Relaxed structures from a DFT study of CH3NCH2 adsorbed on Al/Ir-terminated IrAl(110)

They can include metastable forms and reference structures, such as a clean host or a free molecule. Learned potentials proposed many of the starting structures, and made any amorphous part.

A slab (Al32C2H5Ir32N), relaxed in rev-vdW-DF2 with the first 32 atoms held:
72
Lattice="10.4141 0 0 -3.4714 9.8185 0 0 0 22.5" pbc="T T F"
Ir 0.868 1.227 6
Al 3.471 1.227 6
Ir 6.075 1.227 6
Al 8.678 1.227 6
Al 0 3.682 6
Ir 2.603 3.682 6
Al 5.207 3.682 6
Ir 7.81 3.682 6
Ir -0.868 6.136 6
Al 1.736 6.136 6
Ir 4.339 6.136 6
Al 6.943 6.136 6
Al -1.736 8.591 6
Ir 0.868 8.591 6
Al 3.471 8.591 6
Ir 6.075 8.591 6
Al 0 0 8.126
Ir 2.603 0 8.126
Al 5.207 0 8.126
Ir 7.81 0 8.126
Ir -0.868 2.455 8.126
Al 1.736 2.455 8.126
Ir 4.339 2.455 8.126
Al 6.943 2.455 8.126
Al -1.736 4.909 8.126
Ir 0.868 4.909 8.126
Al 3.471 4.909 8.126
Ir 6.075 4.909 8.126
Ir -2.603 7.364 8.126
Al 0 7.364 8.126
Ir 2.603 7.364 8.126
Al 5.207 7.364 8.126
Ir 0.872 1.225 10.196
Ir 6.05 1.231 10.193
Al 0.004 3.684 10.249
Ir 2.63 3.677 10.222
Ir 7.799 3.707 10.215
Ir -0.873 6.137 10.201
Ir 4.344 6.115 10.23
Ir 0.858 8.59 10.194
Al 3.472 8.598 10.238
Ir 6.082 8.588 10.191
Al 3.462 1.212 10.284
Al 8.677 1.234 10.278
Al 5.212 3.674 10.292
Al 1.73 6.138 10.288
Al 6.941 6.129 10.316
Al -1.738 8.584 10.257
Ir -0.816 2.473 12.272
Ir 0.847 4.87 12.273
Ir -2.578 7.393 12.289
Ir 2.63 7.429 12.258
Ir -0.89 9.78 12.277
Ir 4.338 9.789 12.263
Ir 4.442 2.415 12.358
Ir 6.087 4.775 12.367
Al 5.254 7.373 12.422
Al 5.197 0.002 12.534
Al 10.4 0.018 12.522
Al 1.797 2.442 12.476
Al 7.044 2.391 12.473
Al 8.657 4.918 12.539
Al 0.035 7.337 12.515
Al 3.364 5.021 12.589
N 4.638 4.72 14.013
C 4.407 3.293 14.306
H 5.227 2.878 14.918
H 3.464 3.17 14.869
H 4.927 6.595 14.958
C 4.895 5.524 15.213
H 5.857 5.242 15.669
H 4.084 5.369 15.947

A slab (Al32C2H5Ir32N), relaxed in rev-vdW-DF2 with the first 32 atoms held:
72
Lattice="10.4141 0 0 -3.4714 9.8185 0 0 0 22.5" pbc="T T F"
Ir 0.868 1.227 6
Al 3.471 1.227 6
Ir 6.075 1.227 6
Al 8.678 1.227 6
Al 0 3.682 6
Ir 2.603 3.682 6
Al 5.207 3.682 6
Ir 7.81 3.682 6
Ir -0.868 6.136 6
Al 1.736 6.136 6
Ir 4.339 6.136 6
Al 6.943 6.136 6
Al -1.736 8.591 6
Ir 0.868 8.591 6
Al 3.471 8.591 6
Ir 6.075 8.591 6
Al 0 0 8.126
Ir 2.603 0 8.126
Al 5.207 0 8.126
Ir 7.81 0 8.126
Ir -0.868 2.455 8.126
Al 1.736 2.455 8.126
Ir 4.339 2.455 8.126
Al 6.943 2.455 8.126
Al -1.736 4.909 8.126
Ir 0.868 4.909 8.126
Al 3.471 4.909 8.126
Ir 6.075 4.909 8.126
Ir -2.603 7.364 8.126
Al 0 7.364 8.126
Ir 2.603 7.364 8.126
Al 5.207 7.364 8.126
Ir 0.867 1.216 10.222
Ir 6.075 1.229 10.205
Ir 7.85 3.649 10.223
Ir 2.617 3.694 10.183
Ir -0.862 6.133 10.191
Ir 4.342 6.137 10.198
Al 6.939 6.104 10.25
Ir 0.834 8.623 10.224
Ir 6.07 8.583 10.199
Al 3.473 1.231 10.298
Al 8.686 1.224 10.32
Al 0.011 3.685 10.273
Al 5.226 3.682 10.26
Al 1.742 6.162 10.258
Al -1.743 8.589 10.285
Al 3.458 8.589 10.255
Ir 7.802 7.27 12.239
Ir -0.781 2.5 12.344
Ir 4.367 2.501 12.28
Ir 6.083 4.883 12.276
Ir 0.9 4.965 12.253
Ir 2.604 7.383 12.275
Ir -0.894 9.791 12.329
Ir 4.283 9.769 12.282
Al 1.81 2.538 12.369
Al 5.155 0.011 12.533
Al 6.992 2.441 12.518
Al -1.724 4.877 12.534
Al 3.494 4.953 12.548
Al 5.19 7.31 12.544
Al 0.003 7.37 12.507
Al 6.81 9.662 12.497
N 1.008 0.461 13.895
C 0.468 1.836 14.067
H 1.245 2.511 14.51
H -0.334 1.834 14.824
H -1.925 8.582 15.021
C -2.157 9.643 15.182
H 2.178 0.313 15.664
H -3.03 9.723 15.856
